Relaxed structures from a DFT study of these cases:
- HfCl4 adsorbed on a full inhibitor layer of 3-hexyne (bound by hexyne + H* → C6H11*; 2.7 per nm²) on amorphous MoO3 with 4.1 OH per nm² (a model of molybdenum's native oxide)
- the reaction O-[C6H11]* + HfCl4 → O-HfCl3* + [C6H11]Cl at a full inhibitor layer of 3-hexyne (bound by hexyne + H* → C6H11*; 2.7 per nm²) on amorphous MoO3 with 4.1 OH per nm² (a model of molybdenum's native oxide)
- the reaction O-H* + HfCl4 → O-HfCl3* + HCl at a full inhibitor layer of 3-hexyne (bound by hexyne + H* → C6H11*; 2.7 per nm²) on amorphous MoO3 with 4.1 OH per nm² (a model of molybdenum's native oxide)
- HfCl4 adsorbed on a full inhibitor layer of 3-hexyne (bound by hexyne + H* → C6H11*; 2.7 per nm²), less one molecule per cell, on amorphous MoO3 with 4.1 OH per nm² (a model of molybdenum's native oxide)
- the reaction O-H* + HfCl4 → O-HfCl3* + HCl at a full inhibitor layer of 3-hexyne (bound by hexyne + H* → C6H11*; 2.7 per nm²), less one molecule per cell, on amorphous MoO3 with 4.1 OH per nm² (a model of molybdenum's native oxide)
- the reaction O-[C6H11]* + HfCl4 → O-HfCl3* + [C6H11]Cl at a full inhibitor layer of 3-hexyne (bound by hexyne + H* → C6H11*; 2.7 per nm²), less one molecule per cell, on amorphous MoO3 with 4.1 OH per nm² (a model of molybdenum's native oxide)

They can include metastable forms and reference structures, such as a clean host or a free molecule. Learned potentials proposed many of the starting structures, and made any amorphous part.

A slab (C18Cl3H35HfMo24O75), relaxed in r2SCAN+rVV10 with the first 43 atoms held:
156
Lattice="13 0 0 -6.5 11.2583 0 0 0 30" pbc="T T F"
O -2.151 4.494 6
O -0.95 9.185 7.229
O 8.567 1.091 7.396
Mo -2.117 4.834 7.626
O -1.539 6.527 7.747
O 6.435 5.624 7.984
O 9.152 5.327 8.115
O -0.499 4.087 8.322
O 10.257 3.019 8.43
O 5.813 8.746 8.506
O 2.169 2.164 8.592
O 3.189 4.625 8.637
Mo -1.074 8.255 8.609
O 0.763 7.199 8.722
Mo 8.963 1.84 8.828
O 2.924 8.847 8.979
O 7.749 3.328 9.081
Mo 7.602 5.463 9.164
O -2.623 8.65 9.317
O 4.824 2.537 9.488
Mo 2.947 3.269 9.6
O 0.022 9.267 9.84
O 9.829 0.616 9.915
O -0.38 1.605 9.937
O 7.693 7.056 9.885
Mo 1.635 8.255 9.87
Mo -0.291 3.282 9.985
O -5.095 9.765 10.029
O 7.378 1.193 10.089
Mo 6.277 8.704 10.109
O -2.503 11.09 10.23
Mo 6.331 2.698 10.397
O 1.331 3.843 10.587
O 6.424 4.612 10.554
O -1.199 6.78 10.633
O 5.244 7.024 10.683
O 5.21 9.742 10.908
Mo -3.538 9.984 10.949
O 9.081 5.018 10.977
O -1.529 3.874 11.064
O 2.178 7.141 11.236
O 3.85 4.557 11.278
O 2.118 9.838 11.312
O 2.986 2.059 11.464
Mo 9.021 0.256 11.624
O 9.051 2.452 11.717
Mo 4.896 5.768 11.885
O -2.698 8.598 11.983
O 5.992 2.459 12.061
Mo 9.642 4.045 12.307
Mo -1.5 7.235 12.252
O 7.222 8.257 12.357
O -4.108 10.885 12.351
O 10.314 0.205 12.675
O 0.173 7.741 12.749
O 7.526 0.499 12.865
O -2.155 5.765 12.946
Mo 2.684 1.676 13.136
O 0.796 1.953 13.11
O 6.114 5.088 13.051
O 3.929 6.69 13.08
Mo 1.968 7.115 13.224
O 4.559 0.795 13.468
O 11.044 3.117 13.517
O 8.556 4.409 13.621
Mo 6.23 1.166 13.94
O 3.237 3.056 13.92
O 1.514 5.655 13.918
Mo 7.165 8.386 14.084
Mo -0.568 2.346 14.335
O -1.766 8.003 14.411
O 2.227 8.286 14.446
O 5.864 9.495 14.546
O 6.556 2.824 14.649
O 6.931 6.763 14.783
O -4.304 8.958 14.786
O 2.267 0.645 14.95
Mo 6.644 4.745 14.888
H 2.917 9.621 15.065
O 11.951 0.896 15.192
O 6.382 0.165 15.314
O 3.399 10.418 15.416
O 0.073 3.408 15.474
O 5.153 4.893 15.615
H -1.563 10.678 15.703
Mo -2.54 8.181 15.922
O -2.366 10.203 16.024
O -3.396 6.594 16.123
O 7.765 4.772 16.3
Mo 5.02 10.286 16.277
O 10.325 3.796 16.51
Mo -4.249 10.951 16.451
O -5.993 10.601 16.692
O 4.912 8.74 16.912
O -1.255 7.873 17.08
H 7.454 7.068 17.213
H 5.676 1.248 17.324
Mo 9.495 4.999 17.311
H -0.263 1.96 17.39
H 8.027 2.136 17.359
H 5.655 3.015 17.436
O -3.902 9.053 17.373
O 2.646 0.779 17.668
O 11.149 0.054 17.759
H 4.91 6.537 17.927
C 5.937 2.098 17.954
H 5.98 5.156 18.166
C 7.515 7.491 18.212
C 7.435 2.062 18.275
O -2.26 5.853 18.335
C -0.723 1.994 18.372
Cl 1.355 6.453 18.398
C -4.699 8.563 18.394
C 11.406 1.019 18.676
H 7.676 1.093 18.721
H -0.374 4.032 18.665
O 8.646 4.135 18.71
C 5.52 6.012 18.661
H 5.334 2.032 18.859
H 1.834 2.924 18.901
Hf -0.794 7.09 18.984
C 7.847 3.161 19.216
C -0.304 3.111 19.256
C 6.587 6.924 19.253
H 4.862 5.628 19.442
H -3.863 10.17 19.474
C -4.618 9.401 19.643
H 9.607 0.652 19.724
C 1.143 2.975 19.743
Cl -0.88 9.346 19.68
H 6.112 7.745 19.803
H -5.575 9.927 19.755
C 10.668 0.788 19.957
H 7.16 6.359 19.998
H -0.977 3.23 20.106
H 4.639 9.93 20.065
H 1.268 2.065 20.334
H 1.409 3.835 20.36
C 7.503 3.276 20.511
H 10.746 1.677 20.584
H 6.519 1.387 20.695
C 4.68 10.814 20.705
H 4.727 3.152 20.816
H -3.391 8.041 20.826
C -4.285 8.656 20.935
H 7.864 4.152 21.043
H 5.713 10.958 21.027
Cl -1.031 6.158 21.148
C 6.678 2.299 21.272
H 7.903 8.012 21.266
H 4.071 10.618 21.588
C 5.328 2.897 21.69
H -4.087 9.378 21.729
H 7.224 2.009 22.177
H 4.766 2.187 22.298
H 5.469 3.808 22.275

A molecule (C6ClH11), relaxed in r2SCAN+rVV10:
18
C6ClH11
H 0.113 0.507 -1.527
C 0.103 2.097 1.853
C -0.796 1.749 0.668
C -0.772 0.299 0.306
C -0.293 -0.217 -0.823
C -0.209 -1.651 -1.219
C 1.241 -2.137 -1.292
H -0.204 1.556 2.748
H 0.054 3.165 2.068
H 1.141 1.837 1.639
H -0.486 2.312 -0.216
H -1.826 2.042 0.893
H -0.773 -2.264 -0.516
H -0.677 -1.776 -2.201
H 1.823 -1.535 -1.993
H 1.288 -3.176 -1.622
H 1.719 -2.067 -0.314
Cl -1.447 -0.741 1.548

A slab (C24H46Mo24O75), relaxed in r2SCAN+rVV10 with the first 43 atoms held:
169
Lattice="13 0 0 -6.5 11.2583 0 0 0 30" pbc="T T F"
O -2.151 4.494 6
O -0.95 9.185 7.229
O 8.567 1.091 7.396
Mo -2.117 4.834 7.626
O -1.539 6.527 7.747
O 6.435 5.624 7.984
O 9.152 5.327 8.115
O -0.499 4.087 8.322
O 10.257 3.019 8.43
O 5.813 8.746 8.506
O 2.169 2.164 8.592
O 3.189 4.625 8.637
Mo -1.074 8.255 8.609
O 0.763 7.199 8.722
Mo 8.963 1.84 8.828
O 2.924 8.847 8.979
O 7.749 3.328 9.081
Mo 7.602 5.463 9.164
O -2.623 8.65 9.317
O 4.824 2.537 9.488
Mo 2.947 3.269 9.6
O 0.022 9.267 9.84
O 9.829 0.616 9.915
O -0.38 1.605 9.937
O 7.693 7.056 9.885
Mo 1.635 8.255 9.87
Mo -0.291 3.282 9.985
O -5.095 9.765 10.029
O 7.378 1.193 10.089
Mo 6.277 8.704 10.109
O -2.503 11.09 10.23
Mo 6.331 2.698 10.397
O 1.331 3.843 10.587
O 6.424 4.612 10.554
O -1.199 6.78 10.633
O 5.244 7.024 10.683
O 5.21 9.742 10.908
Mo -3.538 9.984 10.949
O 9.081 5.018 10.977
O -1.529 3.874 11.064
O 2.178 7.141 11.236
O 3.85 4.557 11.278
O 2.118 9.838 11.312
O 3.045 2.052 11.452
Mo 8.998 0.263 11.626
O 9.044 2.461 11.736
Mo 4.949 5.729 11.865
O 5.962 2.41 12.045
O -2.596 8.683 12.061
Mo -1.475 7.251 12.245
Mo 9.627 4.052 12.321
O -4.108 10.885 12.348
O 7.121 8.257 12.356
O 10.316 0.224 12.645
O 7.523 0.492 12.874
O 0.162 7.659 12.888
O 0.836 2.038 12.996
O -2.22 5.867 13.001
Mo 2.742 1.719 13.13
O 6.091 5.045 13.067
O 3.989 6.705 13.073
Mo 2.075 7.045 13.186
O 11.086 3.225 13.513
O 4.487 0.767 13.649
O 8.544 4.415 13.628
O 1.628 5.541 13.796
O 3.262 3.13 13.873
Mo 6.246 1.12 14.02
Mo 7.167 8.284 14.086
Mo -0.52 2.365 14.23
O 2.292 8.204 14.448
O -4.078 8.542 14.542
O 6.553 2.758 14.659
O 6.072 9.494 14.792
O 11.917 0.872 14.939
Mo 6.59 4.743 14.948
O 6.845 6.692 14.852
H 2.963 9.595 14.895
O 2.054 0.834 14.977
H -0.067 5.949 15.22
O -1.457 8.044 15.246
O 3.388 10.429 15.233
H -2.38 10.719 15.189
O 6.478 0.106 15.358
O 0.12 3.305 15.476
H 0.561 8.367 15.499
O 5.116 4.787 15.712
C -0.266 7.885 16.021
O -2.748 10.376 16.022
C -0.022 6.375 16.223
Mo -3.104 8.23 16.173
Mo 4.928 10.487 16.243
O 7.77 4.628 16.391
H 2.148 6.433 16.462
Mo 2.026 0.045 16.567
O -3.601 6.677 16.67
H 1.387 4.88 16.776
H -0.882 5.969 16.759
C 1.272 5.955 16.902
O -6.224 11.066 16.884
H 2.257 8.732 17.034
O 4.81 9.024 17.064
O -2.269 4.372 17.206
H 5.976 2.497 17.281
H 6.972 7.494 17.341
C -0.521 8.514 17.348
O -4.397 9.328 17.34
O 10.868 0.422 17.544
H -0.57 2.408 17.521
H 5.197 0.961 17.667
O 2.549 1.136 17.733
Mo 9.136 4.656 17.719
O -1.712 8.52 17.725
H 0.312 10.246 17.733
H 4.741 6.546 17.911
H 1.261 6.168 17.974
C 5.716 1.82 18.096
C 1.948 8.907 18.062
H 7.634 0.833 18.177
C 0.471 9.239 18.162
H 5.936 5.315 18.315
O 8.66 2.985 18.444
C 7.072 7.882 18.352
H 2.528 9.749 18.438
C -0.964 2.195 18.509
C -5.072 8.892 18.497
C 11.183 1.167 18.636
H 2.211 8.028 18.647
C 5.332 6.127 18.727
H 5.021 2.339 18.758
C 6.971 1.382 18.853
H 1.509 3.357 18.86
O 9.083 5.662 19.096
H 0.103 9.298 19.188
H -0.838 4.115 19.344
C 7.754 2.547 19.372
C 6.21 7.195 19.372
H 4.647 5.69 19.455
H 9.489 0.413 19.642
C -0.518 3.098 19.606
H -3.576 9.891 19.564
H 6.702 0.713 19.674
C -4.644 9.683 19.693
H 4.857 9.93 19.653
H -5.137 10.664 19.661
C 1.002 3.097 19.79
C 10.526 0.662 19.881
H 5.575 7.925 19.882
H 1.362 2.11 20.087
H 6.837 6.736 20.14
C 4.747 10.688 20.43
H 10.485 1.454 20.628
H -1.007 2.848 20.55
C 7.646 3.136 20.567
H 1.296 3.817 20.557
H 8.273 4.005 20.755
H 5.746 10.955 20.779
C -4.86 9.022 21.049
H 5.069 4.058 21.127
H -4.388 8.04 21.078
H 7.084 8.9 21.285
H 4.2 10.248 21.266
H 6.162 1.829 21.384
C 6.706 2.736 21.655
H -4.415 9.641 21.829
C 5.706 3.847 21.987
H 6.225 4.771 22.251
H 7.278 2.498 22.561
H 5.068 3.565 22.827

A slab (C18Cl4H36HfMo24O75), relaxed in r2SCAN+rVV10 with the first 43 atoms held:
158
Lattice="13 0 0 -6.5 11.2583 0 0 0 30" pbc="T T F"
O -2.151 4.494 6
O -0.95 9.185 7.229
O 8.567 1.091 7.396
Mo -2.117 4.834 7.626
O -1.539 6.527 7.747
O 6.435 5.624 7.984
O 9.152 5.327 8.115
O -0.499 4.087 8.322
O 10.257 3.019 8.43
O 5.813 8.746 8.506
O 2.169 2.164 8.592
O 3.189 4.625 8.637
Mo -1.074 8.255 8.609
O 0.763 7.199 8.722
Mo 8.963 1.84 8.828
O 2.924 8.847 8.979
O 7.749 3.328 9.081
Mo 7.602 5.463 9.164
O -2.623 8.65 9.317
O 4.824 2.537 9.488
Mo 2.947 3.269 9.6
O 0.022 9.267 9.84
O 9.829 0.616 9.915
O -0.38 1.605 9.937
O 7.693 7.056 9.885
Mo 1.635 8.255 9.87
Mo -0.291 3.282 9.985
O -5.095 9.765 10.029
O 7.378 1.193 10.089
Mo 6.277 8.704 10.109
O -2.503 11.09 10.23
Mo 6.331 2.698 10.397
O 1.331 3.843 10.587
O 6.424 4.612 10.554
O -1.199 6.78 10.633
O 5.244 7.024 10.683
O 5.21 9.742 10.908
Mo -3.538 9.984 10.949
O 9.081 5.018 10.977
O -1.529 3.874 11.064
O 2.178 7.141 11.236
O 3.85 4.557 11.278
O 2.118 9.838 11.312
O 3.021 2.052 11.459
Mo 9.016 0.255 11.624
O 9.059 2.461 11.72
Mo 4.911 5.755 11.885
O -2.684 8.607 11.992
O 5.972 2.449 12.056
Mo 9.658 4.05 12.293
Mo -1.499 7.236 12.256
O 7.282 8.248 12.3
O -4.088 10.893 12.351
O 10.325 0.213 12.656
O 7.528 0.517 12.847
O 0.166 7.721 12.773
O 0.815 2.015 13.03
O -2.144 5.763 12.954
Mo 2.728 1.707 13.143
O 6.108 5.073 13.067
O 3.931 6.675 13.081
Mo 1.978 7.085 13.21
O 11.07 3.105 13.515
O 4.555 0.788 13.619
O 8.597 4.433 13.625
O 3.265 3.117 13.881
O 1.51 5.63 13.918
Mo 6.286 1.198 13.988
Mo 7.175 8.394 14.026
Mo -0.548 2.283 14.265
O 2.21 8.264 14.426
O 5.824 9.466 14.411
O -1.821 8.069 14.47
O 6.603 2.874 14.639
O 6.955 6.773 14.747
O -4.34 9.007 14.766
O 2.136 0.757 14.896
Mo 6.702 4.787 14.907
O 11.923 0.816 15.028
H 2.832 9.639 14.957
H -2.27 10.792 14.981
O 6.565 0.244 15.336
O 3.325 10.438 15.285
O 0.045 3.301 15.51
O 5.255 4.912 15.72
O -2.498 10.429 15.858
H -0.882 4.526 16.012
Mo -2.587 8.336 15.979
H 0.407 6.618 16.12
Mo 4.939 10.21 16.147
O 7.924 4.791 16.244
O -1.517 5.258 16.239
O -3.482 6.829 16.255
Mo -4.38 11.08 16.432
H 2.881 6.792 16.459
O -6.103 10.599 16.58
O 9.945 3.155 16.668
O 4.802 8.628 16.683
Mo 9.801 4.819 16.878
C 0.86 7.155 16.947
H 1.795 4.607 17.081
O -1.191 8.227 17.124
H 7.333 7.527 17.211
C 2.229 6.725 17.336
H -0.427 1.865 17.357
O -3.884 9.32 17.389
O 2.396 0.953 17.639
C 0.097 8.061 17.575
H 1.402 10.552 17.644
O 4.556 11.157 17.667
C 2.222 5.274 17.834
H -0.33 10.779 17.857
H 3.238 4.937 18.043
H 5.707 5.735 18.006
H 2.66 7.384 18.092
C 7.386 7.936 18.216
C -0.864 1.828 18.347
C 0.574 10.408 18.342
C -4.699 8.879 18.449
C 11.318 0.801 18.635
O 9.803 5.11 18.603
H -0.397 3.853 18.72
H 1.632 5.187 18.748
C 0.424 8.938 18.736
C 6.076 5.943 19.012
H 5.434 7.984 19.001
H 6.968 5.339 19.179
C 6.363 7.431 19.18
H 1.34 8.566 19.198
H 0.755 11.019 19.228
C -0.533 2.928 19.287
H -2.412 10.261 19.329
H 1.587 2.526 19.518
H -0.368 8.828 19.479
H -4.87 10.658 19.587
H 5.318 5.612 19.723
C -4.46 9.646 19.707
H 4.003 9.601 19.712
H 9.548 0.645 19.77
C 10.621 0.501 19.921
H -1.382 3.076 19.969
C 0.709 2.678 20.146
C -2.988 9.74 20.096
H 6.656 7.644 20.208
H -2.563 8.745 20.236
Cl 8.437 3.181 20.315
Cl -1.022 6.201 20.277
C 4.384 10.341 20.42
H -5.031 9.172 20.505
H 5.452 10.158 20.556
H 10.927 1.231 20.672
Hf 9.997 4.941 20.739
H 0.57 1.789 20.765
H 0.88 3.53 20.805
H -2.877 10.291 21.03
H 3.886 10.183 21.376
Cl 8.672 6.56 21.726
Cl -2.021 3.797 22.534

A slab (C18Cl4H36HfMo24O75), relaxed in r2SCAN+rVV10 with the first 43 atoms held:
158
Lattice="13 0 0 -6.5 11.2583 0 0 0 30" pbc="T T F"
O -2.151 4.494 6
O -0.95 9.185 7.229
O 8.567 1.091 7.396
Mo -2.117 4.834 7.626
O -1.539 6.527 7.747
O 6.435 5.624 7.984
O 9.152 5.327 8.115
O -0.499 4.087 8.322
O 10.257 3.019 8.43
O 5.813 8.746 8.506
O 2.169 2.164 8.592
O 3.189 4.625 8.637
Mo -1.074 8.255 8.609
O 0.763 7.199 8.722
Mo 8.963 1.84 8.828
O 2.924 8.847 8.979
O 7.749 3.328 9.081
Mo 7.602 5.463 9.164
O -2.623 8.65 9.317
O 4.824 2.537 9.488
Mo 2.947 3.269 9.6
O 0.022 9.267 9.84
O 9.829 0.616 9.915
O -0.38 1.605 9.937
O 7.693 7.056 9.885
Mo 1.635 8.255 9.87
Mo -0.291 3.282 9.985
O -5.095 9.765 10.029
O 7.378 1.193 10.089
Mo 6.277 8.704 10.109
O -2.503 11.09 10.23
Mo 6.331 2.698 10.397
O 1.331 3.843 10.587
O 6.424 4.612 10.554
O -1.199 6.78 10.633
O 5.244 7.024 10.683
O 5.21 9.742 10.908
Mo -3.538 9.984 10.949
O 9.081 5.018 10.977
O -1.529 3.874 11.064
O 2.178 7.141 11.236
O 3.85 4.557 11.278
O 2.118 9.838 11.312
O 3.026 2.053 11.466
Mo 9.017 0.254 11.625
O 9.064 2.458 11.725
Mo 4.907 5.76 11.884
O -2.707 8.591 11.978
O 5.967 2.441 12.053
Mo 9.671 4.048 12.287
Mo -1.497 7.242 12.257
O 7.189 8.263 12.329
O -4.089 10.892 12.352
O 10.318 0.201 12.667
O 7.527 0.504 12.849
O 0.171 7.744 12.767
O -2.13 5.763 12.946
O 0.831 2.019 13.039
Mo 2.739 1.695 13.149
O 6.114 5.074 13.061
O 3.933 6.681 13.078
Mo 1.981 7.13 13.218
O 11.098 3.103 13.506
O 4.555 0.758 13.606
O 8.628 4.433 13.631
O 3.29 3.096 13.895
Mo 6.278 1.196 13.976
O 1.522 5.692 13.965
Mo 7.107 8.394 14.059
Mo -0.529 2.285 14.274
O -1.827 8.094 14.434
O 2.258 8.341 14.394
O 5.738 9.408 14.521
O 6.595 2.875 14.608
O -4.397 9.022 14.75
O 6.952 6.75 14.769
O 2.152 0.742 14.916
Mo 6.692 4.782 14.897
O 11.959 0.792 15.007
H 2.824 9.768 15.006
H -2.263 10.729 14.97
O 6.554 0.279 15.352
O 3.28 10.557 15.399
O 0.063 3.297 15.518
O 5.254 4.888 15.727
H -0.833 4.605 15.849
O -2.495 10.363 15.845
O -1.525 5.3 16.023
Mo -2.6 8.282 15.961
H 0.743 9.442 16.124
O 7.941 4.73 16.218
O -3.532 6.809 16.171
Mo 4.91 10.339 16.233
Mo -4.369 11.042 16.439
O 10.056 3.096 16.45
H 2.232 5.157 16.58
O -6.09 10.592 16.613
Mo 9.846 4.744 16.707
O 4.744 8.809 16.899
H 7.229 7.565 17.148
O -1.222 8.072 17.113
H 1.985 8.823 17.198
C 0.937 9.122 17.151
C 0.108 7.923 17.442
O -3.889 9.251 17.365
O 11.214 0.13 17.739
O 2.454 0.885 17.661
C 2.212 5.021 17.662
H 1.49 4.232 17.885
H 1.344 11.116 17.878
H 3.197 4.68 17.984
H 5.754 5.576 17.965
C 0.459 6.758 18
H -0.35 10.656 17.995
C 0.671 10.288 18.103
H -0.33 6.032 18.159
H 2.571 7.101 18.161
C 7.388 7.852 18.184
O 9.904 4.974 18.441
C 1.832 6.324 18.375
C -4.638 8.727 18.436
H -0.189 1.819 18.669
H 7.175 5.185 18.936
C 6.236 5.739 18.93
C 11.669 0.112 19.027
H 5.489 7.729 19.089
H 0.821 9.986 19.142
C 6.46 7.229 19.175
H 4.212 9.492 19.21
H -2.167 9.825 19.256
C -0.463 1.067 19.405
Cl 8.562 2.489 19.418
H 1.852 6.153 19.458
H 5.593 5.314 19.702
C -4.222 9.314 19.742
H -4.541 10.364 19.763
H -2.363 8.208 19.944
C 4.645 10.248 19.87
C -2.717 9.239 19.993
H 2.265 1.139 20.189
Cl -0.737 4.411 20.228
H 6.809 7.395 20.194
H 1.553 2.741 20.289
H 5.489 9.77 20.376
H 2.748 11.156 20.418
Hf 9.938 4.109 20.451
H -4.766 8.805 20.538
C 0.158 1.151 20.76
C 1.561 1.753 20.751
C 3.606 10.691 20.902
H -2.479 9.634 20.981
H 0.166 0.164 21.232
Cl 8.913 6.008 21.312
H -0.482 1.773 21.398
H 3.258 9.83 21.474
H 10.524 0.16 21.597
H 1.934 1.861 21.77
Cl 10.117 2.912 22.465

A slab (C18Cl4H36HfMo24O75), relaxed in r2SCAN+rVV10 with the first 43 atoms held:
158
Lattice="13 0 0 -6.5 11.2583 0 0 0 30" pbc="T T F"
O -2.151 4.494 6
O -0.95 9.185 7.229
O 8.567 1.091 7.396
Mo -2.117 4.834 7.626
O -1.539 6.527 7.747
O 6.435 5.624 7.984
O 9.152 5.327 8.115
O -0.499 4.087 8.322
O 10.257 3.019 8.43
O 5.813 8.746 8.506
O 2.169 2.164 8.592
O 3.189 4.625 8.637
Mo -1.074 8.255 8.609
O 0.763 7.199 8.722
Mo 8.963 1.84 8.828
O 2.924 8.847 8.979
O 7.749 3.328 9.081
Mo 7.602 5.463 9.164
O -2.623 8.65 9.317
O 4.824 2.537 9.488
Mo 2.947 3.269 9.6
O 0.022 9.267 9.84
O 9.829 0.616 9.915
O -0.38 1.605 9.937
O 7.693 7.056 9.885
Mo 1.635 8.255 9.87
Mo -0.291 3.282 9.985
O -5.095 9.765 10.029
O 7.378 1.193 10.089
Mo 6.277 8.704 10.109
O -2.503 11.09 10.23
Mo 6.331 2.698 10.397
O 1.331 3.843 10.587
O 6.424 4.612 10.554
O -1.199 6.78 10.633
O 5.244 7.024 10.683
O 5.21 9.742 10.908
Mo -3.538 9.984 10.949
O 9.081 5.018 10.977
O -1.529 3.874 11.064
O 2.178 7.141 11.236
O 3.85 4.557 11.278
O 2.118 9.838 11.312
O 3.035 2.053 11.461
Mo 9.023 0.252 11.624
O 9.065 2.455 11.726
Mo 4.908 5.759 11.884
O -2.709 8.59 11.98
O 5.968 2.44 12.053
Mo 9.672 4.047 12.287
Mo -1.499 7.24 12.257
O 7.159 8.26 12.362
O -4.091 10.894 12.35
O 10.322 0.195 12.666
O 7.531 0.496 12.846
O 0.168 7.749 12.772
O -2.126 5.758 12.943
O 0.863 2.06 13.046
Mo 2.763 1.699 13.147
O 6.117 5.073 13.06
O 3.931 6.677 13.079
Mo 1.974 7.118 13.217
O 11.111 3.111 13.496
O 4.564 0.736 13.583
O 8.631 4.432 13.633
O 3.34 3.093 13.887
O 1.513 5.666 13.934
Mo 6.28 1.182 13.967
Mo 7.084 8.374 14.093
Mo -0.514 2.297 14.264
O -1.856 8.047 14.439
O 2.252 8.304 14.42
O 6.602 2.86 14.601
O 5.707 9.369 14.587
O 6.938 6.731 14.791
O -4.418 9 14.783
O 2.183 0.749 14.917
O 11.994 0.767 14.922
Mo 6.681 4.759 14.896
H -2.266 10.676 14.928
H 2.837 9.741 15.026
O 6.551 0.266 15.344
O 3.287 10.54 15.404
O 0.047 3.275 15.553
O 5.237 4.853 15.714
O -2.487 10.328 15.812
H -0.844 4.597 15.902
Mo -2.612 8.247 15.972
O -1.524 5.292 16.106
H 0.704 9.457 16.129
O 7.921 4.71 16.224
O -3.551 6.778 16.219
Mo 4.922 10.388 16.24
O 10.047 3.082 16.353
Mo -4.339 11.039 16.434
H 2.697 6.102 16.466
O -6.07 10.629 16.613
Mo 9.821 4.706 16.713
O -1.227 8.037 17.109
O 4.771 8.931 17.056
H 1.866 4.723 17.179
H 7.168 7.718 17.211
C 0.879 9.18 17.171
H 1.938 8.932 17.256
C 2.522 5.567 17.401
O -3.847 9.264 17.388
C 0.094 7.954 17.475
O 11.249 0.361 17.607
O 2.524 0.858 17.666
H 3.474 5.171 17.754
H 1.148 11.215 17.842
H 5.604 5.889 17.909
H -0.517 10.654 17.946
H -0.285 2.356 17.999
C 0.494 6.825 18.073
C 0.525 10.354 18.081
H -0.249 6.051 18.231
C 7.389 7.955 18.248
C 1.898 6.504 18.444
O 9.842 4.823 18.462
H 2.506 7.406 18.542
C -4.577 8.764 18.482
C 11.861 0.624 18.791
H 7 5.263 18.788
C -0.35 1.712 18.874
C 6.117 5.897 18.872
H 2.252 2.802 18.995
H 3.398 9.863 19.056
H 0.68 10.097 19.131
Cl 8.342 2.388 19.171
C 6.484 7.327 19.257
H 5.556 7.908 19.309
H 1.036 4.009 19.433
H 1.894 6.015 19.423
H -1.922 9.18 19.36
H 5.456 5.449 19.615
H 5.85 10.005 19.603
C 1.546 3.106 19.767
C -4.053 9.258 19.788
H -4.075 10.355 19.779
C 5.178 10.839 19.845
C 0.53 2.009 20.048
C 3.743 10.333 19.978
H -2.567 7.692 20.062
C -2.63 8.782 20.086
H 3.065 11.152 20.217
H 6.93 7.351 20.252
H 1.047 1.091 20.352
Hf 9.712 3.896 20.413
H -4.733 8.934 20.577
H 2.105 3.354 20.67
Cl -1.202 5.012 20.658
H 3.683 9.592 20.776
H 5.516 11.255 20.795
H -0.09 2.292 20.907
H -2.317 9.117 21.075
Cl 8.263 5.272 21.57
Cl 10.282 2.236 21.975
